Relaxed structures from a DFT study of W on Hf's site near the interface of amorphous HfO2 on amorphous InGa3Zn2O8

They can include metastable forms and reference structures, such as a clean host or a free molecule. Learned potentials proposed many of the starting structures, and made any amorphous part.

A periodic cell (Ga60Hf79In20O320WZn40, net moment 2 μB), relaxed in HSE06:
520
Lattice="11 11 0 -11 11 0 0 0 25.96" pbc="T T T"
O -4.757 8.423 0.024
O 6.087 8.492 0.076
Ga 0.86 4.865 0.156
Ga 0.851 15.846 0.15
O 0.661 1.36 0.396
O 0.641 12.349 0.409
O 4.448 5.949 0.64
Ga -9.222 9.365 0.561
Ga 1.779 9.394 0.552
O -6.716 11.004 0.671
O 4.275 11.059 0.654
O 4.499 16.757 0.736
O -0.719 5.865 0.932
O 0.434 8.148 0.874
O -7.586 8.463 0.904
O 3.423 8.546 0.883
O -0.745 16.845 0.93
O 0.422 19.128 0.867
Zn -6.202 12.917 1.008
Zn 4.768 12.93 0.983
In -1.231 2.438 1.11
In -1.237 13.44 1.113
O 7.722 9.929 1.272
O -3.264 9.972 1.285
O 1.83 5.523 1.641
O 1.811 16.515 1.634
O -3.823 5.851 1.701
Zn -3.692 11.836 1.691
Zn 7.305 11.831 1.684
Zn -3.94 7.966 1.774
Zn 7.029 7.956 1.782
In -1.208 9.789 1.836
In 9.783 9.784 1.81
O -3.882 16.785 1.768
Ga 4.515 9.787 2.033
O -9.95 10.386 1.954
O 1.05 10.391 1.974
Ga -6.519 9.767 2.087
Ga -9.574 12.295 2.145
O 6.21 13.65 2.141
Zn 5.683 15.595 2.072
Ga 1.418 12.3 2.151
O -7.827 13.042 2.194
O 3.156 13.05 2.195
O -4.709 13.506 2.224
Ga 0.503 17.768 2.246
Ga 0.527 6.784 2.255
O -2.042 18.752 2.344
O 0.601 3.026 2.401
In 3.493 6.793 2.397
O -2.018 7.772 2.357
O 0.592 14.025 2.409
In 3.455 17.763 2.446
Ga -2.103 5.636 2.525
O 9.343 11.845 2.467
O -1.644 11.864 2.498
Ga -2.112 16.634 2.531
O -2.069 3.744 2.55
O -2.072 14.736 2.571
Zn -5.062 15.412 2.573
Zn 2.611 3.861 2.676
Zn 2.594 14.856 2.703
O -5.797 8.064 2.861
O 5.217 8.085 2.864
O 5.809 11.061 2.949
O -5.237 10.995 2.986
O 1.756 7.857 3.116
O 1.719 18.843 3.124
O 4.226 4.925 3.345
O 4.201 15.915 3.373
O -0.394 5.811 3.538
O -7.669 10.158 3.477
O 3.391 10.182 3.46
O -0.404 16.802 3.538
Zn 7.546 13.911 3.586
Ga -9.495 9.646 3.725
Ga 1.58 9.658 3.717
Zn -6.939 11.994 3.698
Zn 4.081 12.028 3.686
Zn -3.24 13.711 3.725
Ga 0.15 4.076 3.881
Ga 0.127 15.069 3.885
O -0.739 9.625 3.982
O -0.709 20.623 3.952
O 1.193 11.75 4.1
O -9.83 11.753 4.088
O -2.8 6.032 4.305
O -2.79 17.053 4.311
O 1.894 4.282 4.549
In -1.969 7.947 4.502
Ga -4.262 10.628 4.463
Ga 6.747 10.651 4.454
In -0.886 11.739 4.519
In 10.087 11.784 4.495
In -1.968 18.967 4.492
O 1.863 15.271 4.578
Ga -5.577 7.862 4.711
Ga 5.424 7.888 4.71
O -3.92 8.868 4.698
O 7.082 8.888 4.687
O 3.473 6.905 4.884
O -2.978 11.97 4.941
O -4.469 14.666 4.882
O 3.46 17.894 4.892
O -0.747 2.961 5.033
O 8.035 11.939 4.951
O -0.799 13.955 5.031
Ga 3.446 5.068 5.144
O 6.625 14.558 5.097
Ga 3.433 16.049 5.162
O -7.297 12.943 5.275
O 3.705 12.97 5.268
Ga -3.785 16.208 5.542
Ga -3.777 5.188 5.56
O 1.614 9.287 5.567
O 1.595 20.285 5.58
O -5.103 6.428 5.715
O 5.903 6.454 5.716
O -5.121 11.219 5.975
O 5.862 11.234 5.96
In -9.088 12.251 6.014
In 1.932 12.265 6.018
Ga 2.758 8.018 6.132
Zn -5.909 13.926 6.11
Ga 2.749 19.02 6.132
Zn 5.08 13.915 6.166
O -6.437 8.684 6.34
O 4.565 8.693 6.341
O -1.278 18.895 6.45
O -1.272 7.892 6.456
O -0.2 0.318 6.56
O -0.191 11.312 6.562
Zn 0.02 9.305 6.678
Zn 0.006 20.315 6.692
Ga -0.551 3.394 6.8
O 4.088 4.532 6.808
Ga -3.561 12.063 6.783
Ga 7.44 12.088 6.756
Ga -0.557 14.386 6.8
O 4.065 15.527 6.833
Ga -6.265 10.368 7.106
Ga 4.74 10.379 7.103
O -3.052 16.162 7.248
O 1.057 2.637 7.311
O -0.461 5.138 7.293
O -3.056 5.184 7.281
O 1.051 13.635 7.31
O -0.465 16.13 7.297
Zn -5.346 7.221 7.412
Zn 5.657 7.24 7.415
O -7.976 10.997 7.38
O 3.026 11.003 7.383
O -4.662 13.347 7.516
O -1.908 2.327 7.577
Ga -1.878 6.606 7.621
O -1.904 13.309 7.58
O 6.322 13.311 7.572
Ga -1.878 17.6 7.609
O 2.038 7.427 7.71
O 2.041 18.422 7.715
O -2.685 10.739 7.781
O 8.299 10.756 7.789
O -3.603 7.641 8.226
O 7.407 7.631 8.228
Ga -1.08 11.628 8.201
Ga 9.904 11.646 8.192
Zn 0.921 5.89 8.282
Zn 0.921 16.889 8.281
O -5.213 10.415 8.593
O 5.778 10.383 8.6
In -3.312 3.6 8.68
Ga 4.22 4.669 8.747
O 0.405 9.804 8.662
In -3.3 14.601 8.674
O 0.414 20.794 8.665
Ga 7.449 9.403 8.849
Ga 4.206 15.666 8.768
O -6.459 6.654 8.89
O 4.543 6.653 8.884
Ga -3.559 9.405 8.851
Ga -8.799 10.336 8.897
Ga 2.199 10.339 8.898
Zn 1.783 2.654 9.018
Zn 1.771 13.659 9.023
O -7.22 13.879 9.138
O -0.804 6.891 9.214
Zn 5.471 12.537 9.182
Zn -5.54 12.56 9.158
O 3.766 13.875 9.153
O -0.803 17.885 9.208
Ga 2.848 7.386 9.445
Ga 2.849 18.387 9.449
O -4.98 15.635 9.541
O 2.37 5.461 9.592
O -7.541 9.176 9.579
O 3.452 9.174 9.579
O 6.009 15.633 9.554
O 2.368 16.459 9.6
Ga -0.278 8.687 10.013
O -9.047 11.776 9.967
O 1.946 11.778 9.966
O -1.102 11.982 10.029
O 9.902 11.984 10.026
Ga -0.274 19.681 10.012
O -2.056 9.315 10.122
O 8.949 9.31 10.122
O -3.83 13.053 10.072
O 7.175 13.056 10.097
In -4.683 6.635 10.19
In 6.321 6.634 10.191
O -2.136 4.156 10.446
O -2.138 15.157 10.441
O -4.582 8.832 10.471
O 6.426 8.825 10.473
O 1.337 7.825 10.599
O 1.34 18.822 10.605
Ga -1.448 5.863 10.682
Ga -6.137 9.893 10.675
Ga 4.866 9.88 10.667
Ga -1.446 16.862 10.679
O 1.132 3.146 10.758
O -6.177 11.712 10.753
O 4.819 11.699 10.763
O 1.116 14.148 10.76
Ga -2.699 11.94 11.005
Ga 8.31 11.938 11.011
Zn -10.519 11.439 11.126
Zn 0.479 11.448 11.132
O -2.86 6.854 11.164
In -7.689 12.995 11.206
In 3.311 12.995 11.204
O -2.856 17.851 11.168
Ga 1.847 4.807 11.399
Ga 1.839 15.803 11.407
Zn -3.755 14.479 11.561
Zn 7.253 14.476 11.572
O 3.536 4.015 11.694
O -0.025 5.318 11.689
Ga -3.054 8.81 11.671
Ga 7.952 8.805 11.673
O 3.528 15.014 11.7
O -0.032 16.32 11.7
O 0.091 9.598 11.847
O -5.91 6.664 11.872
O 5.094 6.661 11.871
O 0.092 20.593 11.851
In -0.707 3.143 12.038
In -0.715 14.146 12.05
O -3.315 10.691 12.198
O 7.694 10.685 12.2
O -6.468 9.38 12.387
O 4.53 9.37 12.382
Ga 4.728 5.048 12.536
Ga 1.137 8.031 12.489
O -2.633 13.104 12.49
O 8.377 13.097 12.499
Ga 4.725 16.05 12.533
Ga 1.136 19.028 12.497
O 0.003 1.286 12.813
O 2.11 6.315 12.816
O -0.005 12.289 12.819
O 2.105 17.314 12.827
O -8.172 11.95 12.927
O 2.818 11.949 12.922
O -4.774 15.105 12.983
O 6.22 15.103 12.981
Zn -5.305 8.055 13.188
Zn 5.699 8.054 13.186
O 1.278 3.714 13.341
O 1.274 14.713 13.344
O -0.405 7.402 13.403
O -3.399 8.246 13.357
O 7.605 8.243 13.361
O -0.403 18.402 13.419
Zn -0.604 10.416 13.464
Zn 10.397 10.414 13.466
Zn -7.544 10.217 13.63
Zn 3.457 10.22 13.619
O -1.289 4.197 13.812
O -1.292 15.195 13.828
Hf 0.255 5.517 13.87
Hf 0.253 16.515 13.883
O 2.112 8.613 14.048
Hf 1.572 1.935 14.105
Hf -3.582 11.795 14.09
Hf 7.422 11.794 14.088
Hf 1.57 12.934 14.11
O 2.113 19.611 14.056
O 4.304 5.237 14.38
O 4.3 16.237 14.378
Zn -2.077 7.464 14.523
Zn -2.076 18.466 14.532
Hf 3.184 6.923 14.707
O -2.065 10.682 14.72
O 8.935 10.678 14.723
O -5.264 13.021 14.724
O 5.735 13.014 14.721
Hf 3.18 17.92 14.715
O -6.078 7.933 14.967
O 4.929 7.93 14.966
O -10.461 10.785 15.062
O 0.544 10.8 15.058
Hf -5.257 15.011 15.058
Hf 5.735 15.006 15.052
O -4.868 10.611 15.271
O 6.136 10.607 15.271
O -2.525 13.126 15.337
O 8.48 13.125 15.334
O 1.662 5.682 15.363
O 1.662 16.677 15.376
O -7.697 10.573 15.529
O 3.305 10.572 15.52
O -7.964 13.434 15.503
O 3.033 13.43 15.505
O -3.674 5.043 15.597
O -0.921 5.941 15.613
O -3.665 16.04 15.615
O -0.918 16.935 15.629
O 0.41 2.184 15.76
Hf -1.864 4.081 15.809
O 0.402 13.201 15.762
Hf -1.857 15.075 15.829
O -3.042 7.892 16.148
Hf -1.052 11.847 16.104
Hf 9.948 11.841 16.106
Hf -6.395 11.977 16.118
Hf 4.61 11.969 16.119
Hf -9.423 9.449 16.16
Hf 1.579 9.453 16.151
O -3.034 18.884 16.161
Hf -4.836 8.849 16.431
Hf 6.17 8.847 16.429
O 2.716 7.678 16.594
O 2.712 18.675 16.605
O 0 8.104 16.706
O 0 19.101 16.723
O -5.588 14.947 17.047
O 5.412 14.943 17.04
O -0.044 4.109 17.057
Hf 0.677 6.194 17.077
O -0.041 15.11 17.08
Hf 0.677 17.191 17.092
Hf 1.828 2.979 17.154
Hf 1.83 13.982 17.16
O -0.898 10.379 17.492
O 10.102 10.375 17.501
O -5.514 7.173 17.554
O 5.492 7.173 17.557
O -5.056 12.197 17.617
O 5.952 12.199 17.615
O -2.555 4.268 17.721
Hf -1.868 8.487 17.738
O -2.551 15.271 17.747
Hf -4.155 5.605 17.812
Hf -4.15 16.604 17.825
Hf -1.866 19.482 17.755
O -1.47 1.83 17.879
O -6.06 9.697 17.922
O -3.517 9.68 17.901
O 4.938 9.701 17.904
O 7.485 9.676 17.905
O -8.841 10.084 17.897
O 2.151 10.086 17.89
O -1.465 12.835 17.88
O -7.503 12.868 17.89
O 3.504 12.867 17.889
O 2.171 4.821 18.005
O 2.174 15.824 18.018
Hf -7.317 8.069 18.444
Hf 3.688 8.067 18.435
O 1.052 1.763 18.556
O 1.062 12.762 18.557
O -2.761 6.838 18.679
O -2.764 17.836 18.704
Hf -5.728 13.823 18.811
Hf 5.277 13.824 18.808
Hf -0.943 3.644 18.905
O -0.248 5.756 18.91
Hf -0.94 14.647 18.927
O -0.249 16.759 18.931
O 1.661 7.504 18.981
O 1.658 18.509 19.001
Hf -4.599 10.923 19.213
Hf 6.408 10.926 19.212
Hf -0.928 11.414 19.245
Hf 10.076 11.417 19.248
Hf -8.327 11.49 19.318
Hf 2.682 11.485 19.313
O 6.09 15.742 19.433
O -0.869 8.428 19.539
O -4.894 15.73 19.451
O -0.87 19.423 19.56
O 3.834 6.425 19.657
O 3.832 17.43 19.667
O -4.093 13.084 19.808
O 6.914 13.086 19.804
Hf 1.776 5.616 19.916
Hf 1.774 16.618 19.929
O -6.378 11.925 19.986
O 4.633 11.921 19.983
O -7.737 9.408 20.097
O 3.268 9.406 20.081
O -2.642 10.798 20.105
O 8.363 10.8 20.109
O -10.223 10.775 20.172
O 0.776 10.779 20.171
O 0.734 3.889 20.318
O -2.133 4.521 20.283
O 0.746 14.883 20.325
O -2.113 15.523 20.336
O -1.12 2.072 20.448
Hf -1.546 6.504 20.444
O -1.107 13.065 20.446
O -6.803 14.434 20.447
O 4.198 14.428 20.444
Hf 0.962 8.765 20.499
Hf -1.553 17.512 20.476
Hf 0.958 19.767 20.522
O -4.867 9.746 20.923
O 6.139 9.744 20.913
O -8.637 12.593 21.133
O 2.381 12.574 21.131
Hf 4.725 5.328 21.192
Hf 4.726 16.318 21.185
O 0.401 6.791 21.259
O -2.95 7.687 21.322
Hf -3.452 14.288 21.283
Hf 7.58 14.275 21.279
O 0.397 17.784 21.286
O -2.946 18.693 21.354
Hf 0.562 2.28 21.529
Hf 0.581 13.26 21.518
O 2.649 5.599 21.74
Hf -2.906 9.631 21.795
Hf 8.09 9.638 21.801
O 2.651 16.601 21.752
Hf 4.375 9.043 21.869
Hf -6.63 9.053 21.873
O -0.74 9.463 21.924
O -0.734 20.478 21.934
O -4.379 4.918 21.988
O -5.725 7.183 22.009
O 5.28 7.186 21.991
Hf -6.8 13.008 22.013
Hf 4.216 12.993 22.01
O -4.383 15.931 22.007
O 2.269 8.45 22.128
O 2.272 19.441 22.15
O -1.881 5.734 22.501
O -6.757 10.967 22.539
O 4.264 10.954 22.543
O -4.796 13.167 22.525
O 6.224 13.155 22.514
O -1.897 16.771 22.592
O -2.301 2.805 22.907
Hf -3.783 6.692 22.95
O -2.325 13.798 22.902
O -6.781 14.977 22.911
O 4.226 14.966 22.9
Hf -3.811 17.712 23.002
O 0.486 3.469 23.12
Hf 1.623 6.785 23.065
O 0.497 14.442 23.117
Hf 1.616 17.774 23.081
O 0.424 0.944 23.246
O 0.417 11.93 23.228
O -3.868 8.735 23.457
O 7.093 8.761 23.452
O -2.342 10.745 23.475
O 8.658 10.746 23.49
Hf -0.348 10.147 23.727
Hf -0.34 21.152 23.741
Hf -1.325 4.351 23.829
Hf -1.317 15.307 23.817
O 0.345 8.219 23.983
O -6.746 8.929 24.02
O 4.225 8.897 24.009
O -7.834 12.706 24.024
O 3.175 12.693 24.016
O 0.325 19.206 23.982
O 3.086 6.41 24.383
Hf -3.916 13.249 24.424
Hf 7.104 13.224 24.411
O 3.08 17.361 24.418
O 0.288 5.8 24.491
O -5.229 5.982 24.468
O 5.755 5.99 24.46
O 0.273 16.789 24.5
Hf 3.929 10.834 24.576
Hf -7.077 10.864 24.576
Hf 1.28 2.19 24.672
O -4.913 11.34 24.719
O 6.097 11.323 24.713
Hf 1.285 13.143 24.673
Hf 4.144 4.549 24.773
O -2.579 6.717 24.755
Hf 4.129 15.492 24.772
O -2.682 17.832 24.866
O -2.98 3.991 24.981
O -9.081 10.299 24.968
O 1.899 10.343 24.961
O -2.986 15.024 24.975
Hf -3.51 9.942 25.119
Hf 7.48 9.919 25.119
Hf -0.821 7.369 25.387
Hf -6.39 7.464 25.36
W 4.583 7.462 25.373
O 5.425 14.036 25.395
O -5.584 14.056 25.433
Hf -0.852 18.358 25.389
O -0.332 3.504 25.523
O 2.331 3.853 25.453
O -1.408 9.43 25.475
O -0.336 14.484 25.516
O 2.318 14.815 25.451
O -1.395 20.447 25.484
Zn -3.783 5.519 25.793
Zn -3.847 16.498 25.846
O -2.771 12.383 25.891
O 8.22 12.373 25.914
